Relaxed surfaces of HoPdAl (P-62m)

Miller indices refer to the conventional cell with roughly a = 7.1 Å, c = 4.0 Å. A slab's termination, or an adsorbate's site, needn't be the most stable one. Unless it was free, the lattice is the bulk crystal's, which may come from another functional.

A (11-21) slab (12 Al, 12 Ho and 12 Pd atoms), relaxed in r2SCAN with the first 18 atoms held:
36
Lattice="8.1302 0 0 -0.9651 8.0727 0 0 0 24.7529" pbc="T T F"
Al 1.281 1.444 6.593
Pd 2.949 3.323 6.701
Al 5.46 4.046 7.137
Al 3.369 5.901 7.137
Ho 6.405 7.216 7.08
Ho 4.365 1.044 7.647
Ho 0.518 4.458 7.647
Pd 7.096 1.949 7.715
Pd 1.093 7.277 7.715
Al 3.353 3.778 9.086
Pd 5.098 5.744 9.167
Ho 1.261 1.421 9.614
Al 6.385 0.185 9.874
Al -0.574 6.362 9.874
Ho 6.36 3.354 10.276
Ho 2.575 6.713 10.276
Pd 4.065 1.527 10.5
Pd 1.033 4.218 10.5
Al 5.379 6.06 11.759
Pd 7.132 8.035 11.812
Ho 3.302 3.72 12.228
Al 2.404 0.564 12.527
Al 0.274 2.454 12.527
Ho 5.552 0.891 12.924
Ho 0.226 5.618 12.924
Pd 6.089 3.777 13.199
Pd 3.027 6.494 13.199
Al 0.234 0.264 14.455
Pd 2.045 2.304 14.474
Ho 5.329 6.004 14.849
Al 4.439 2.874 15.202
Al 2.327 4.748 15.202
Ho 7.646 3.123 15.504
Ho 2.193 7.963 15.504
Pd 5.978 0.79 15.629
Pd 0.075 6.029 15.629

A (11-21) slab (12 Al, 12 Ho and 12 Pd atoms), relaxed in r2SCAN with the first 18 atoms held:
36
Lattice="8.1302 0 0 -0.9651 8.0727 0 0 0 24.7529" pbc="T T F"
Pd 6.031 0.852 6.61
Pd 0.13 6.089 6.61
Ho 7.688 3.192 6.75
Ho 2.257 8.012 6.75
Al 4.492 2.94 7.026
Al 2.386 4.809 7.026
Ho 5.382 6.064 7.411
Al 0.29 0.327 7.789
Pd 2.093 2.358 7.753
Pd 6.132 3.855 9.086
Pd 3.1 6.546 9.086
Ho 5.607 0.969 9.31
Ho 0.296 5.683 9.31
Al 2.458 0.617 9.713
Al 0.321 2.513 9.713
Ho 3.328 3.75 9.972
Pd 0 0 10.42
Al 5.42 6.106 10.5
Pd 4.122 1.556 11.767
Pd 1.056 4.277 11.767
Ho 6.4 3.397 12.005
Ho 2.614 6.758 12.005
Al 6.452 0.264 12.383
Al -0.503 6.438 12.383
Ho 1.323 1.49 12.567
Al 3.421 3.854 13.074
Pd 5.16 5.813 13.052
Pd 7.152 2.014 14.53
Pd 1.151 7.341 14.53
Ho 4.423 1.111 14.597
Ho 0.578 4.524 14.597
Al 5.515 4.119 15.106
Al 3.435 5.964 15.106
Ho 6.462 7.281 15.163
Pd 3.01 3.392 15.477
Al 1.342 1.512 15.613

A (11-21) slab with F added as an adsorbate (12 Al, 1 F, 12 Ho and 12 Pd atoms), relaxed in r2SCAN with the first 18 atoms held:
37
Lattice="8.1302 0 0 -0.9651 8.0727 0 0 0 24.7529" pbc="T T F"
Pd 6.031 0.852 6.61
Pd 0.13 6.089 6.61
Ho 7.688 3.192 6.75
Ho 2.257 8.012 6.75
Al 4.492 2.94 7.026
Al 2.386 4.809 7.026
Ho 5.382 6.064 7.411
Al 0.29 0.327 7.789
Pd 2.093 2.358 7.753
Pd 6.132 3.855 9.086
Pd 3.1 6.546 9.086
Ho 5.607 0.969 9.31
Ho 0.296 5.683 9.31
Al 2.458 0.617 9.713
Al 0.321 2.513 9.713
Ho 3.328 3.75 9.972
Pd 0 0 10.42
Al 5.42 6.106 10.5
Pd 4.125 1.553 11.775
Pd 1.052 4.282 11.764
Ho 6.407 3.401 11.996
Ho 2.635 6.749 11.981
Al 6.464 0.249 12.394
Al -0.486 6.437 12.4
Ho 1.319 1.509 12.557
Al 3.369 3.873 13.046
Pd 5.209 5.802 13.106
Pd 1.213 7.413 14.427
Pd 7.131 2.061 14.513
Ho 4.417 1.081 14.59
Ho 0.554 4.579 14.742
Al 5.401 4.002 14.98
Al 3.457 5.974 15.092
Ho 6.483 7.248 15.256
Pd 2.97 3.394 15.461
Al 1.31 1.535 15.582
F -0.568 5.683 16.252

A (11-21) slab with F added as an adsorbate (12 Al, 1 F, 12 Ho and 12 Pd atoms), relaxed in r2SCAN with the first 18 atoms held:
37
Lattice="8.1302 0 0 -0.9651 8.0727 0 0 0 24.7529" pbc="T T F"
Pd 6.031 0.852 6.61
Pd 0.13 6.089 6.61
Ho 7.688 3.192 6.75
Ho 2.257 8.012 6.75
Al 4.492 2.94 7.026
Al 2.386 4.809 7.026
Ho 5.382 6.064 7.411
Al 0.29 0.327 7.789
Pd 2.093 2.358 7.753
Pd 6.132 3.855 9.086
Pd 3.1 6.546 9.086
Ho 5.607 0.969 9.31
Ho 0.296 5.683 9.31
Al 2.458 0.617 9.713
Al 0.321 2.513 9.713
Ho 3.328 3.75 9.972
Pd 0 0 10.42
Al 5.42 6.106 10.5
Pd 4.13 1.57 11.792
Pd 1.06 4.28 11.766
Ho 6.412 3.403 12.007
Ho 2.619 6.765 11.986
Al 6.459 0.249 12.386
Al -0.49 6.437 12.394
Ho 1.328 1.505 12.55
Al 3.382 3.883 13.07
Pd 5.193 5.789 13.098
Pd 7.207 2.091 14.491
Pd 1.215 7.44 14.475
Ho 4.475 1.157 14.611
Ho 0.618 4.59 14.671
Al 5.573 4.119 15.089
Al 3.461 6.051 15.079
Ho 6.537 7.322 15.19
Pd 3.105 3.498 15.516
Al 1.414 1.604 15.586
F 7 5.277 16.027
